Crystal record: La2W4PbSiGe2C2 (I4mm)

La2W4PbSiGe2C2 was built from LaW2Si2C (P4/mmm; itself a constructed crystal) by replacing 75% of the Si by Ge in an ordered pattern, then replacing 33.3% of the Ge by Pb in an ordered pattern.

The geometry is from r2SCAN (our DFT code, 500 eV cutoff) under symmetry constraints. Values from the hybrid HSE06 (our DFT code), PBEsol (our DFT code) and the machine-learned potential MACE-MPA-0 follow a separate relaxation.

Computing times, on virtual CPUs of a shared AMD EPYC server
Method | k-points | One run
r2SCAN (our DFT code) | 6×6×6 | 80 s on 1 CPU
PBEsol (our DFT code) | 6×6×6 | 44 s on 1 CPU
LAK (VASP) | 6×6×6 | not given
mBEEF (VASP) | 6×6×6 | not given
HSE06 (our DFT code) | 6×6×6 | 94 s on 8 CPUs
HISS (our DFT code) | 6×6×6 | 73 s on 8 CPUs
MACE-MPA-0 | n/a | under 1 s on 1 CPU
One run is the wall time to compute the 12-atom cell from scratch, at fixed geometry with those k-points, plus any analysis of its bands, orbitals and charges, which differs between methods.

The formation energy's elemental references include diamond-cubic C. HSE06 tends to make a metal's bands too wide and its moments too large, so a GGA is often nearer to measurement. The density of states is a broadened average over interpolated bands, and can be 20% or more from the value at the Fermi level itself.

Tetragonal, I4mm (No. 107), with a = 6.047 Å, c = 11.568 Å
C 4b (0, 1/2, 0.2489)
Pb 2a (0, 0, 0.0995)
Ge 2a (0, 0, 0.6139), 2a (0, 0, 0.3907)
Si 2a (0, 0, 0.8732)
La 4b (0, 1/2, 0.4966)
W 8c (0.254, 0.254, 0.2579)

Formation energy (eV/atom): r2SCAN gives −0.238, HSE06 gives −0.216, PBEsol gives −0.239, MACE-MPA-0 gives −0.255
Volume per atom (Å³): r2SCAN gives 17.62, HSE06 gives 17.42, PBEsol gives 17.24, MACE-MPA-0 gives 17.97
Bulk modulus (GPa): HSE06 gives 170, PBEsol gives 167, MACE-MPA-0 gives 134
Density of states within 0.4 eV of E_F (states/eV per atom): r2SCAN gives 0.44, HSE06 gives 0.33, PBEsol gives 0.49
Shear modulus (GPa): HSE06 gives 103, PBEsol gives 94, MACE-MPA-0 gives 64
Debye temperature from elasticity (K): HSE06 gives 386, PBEsol gives 369, MACE-MPA-0 gives 308

It has no band gap in r2SCAN. It has none in HSE06 or HISS either.

At 0 K, r2SCAN finds no imaginary vibration at the zone centre.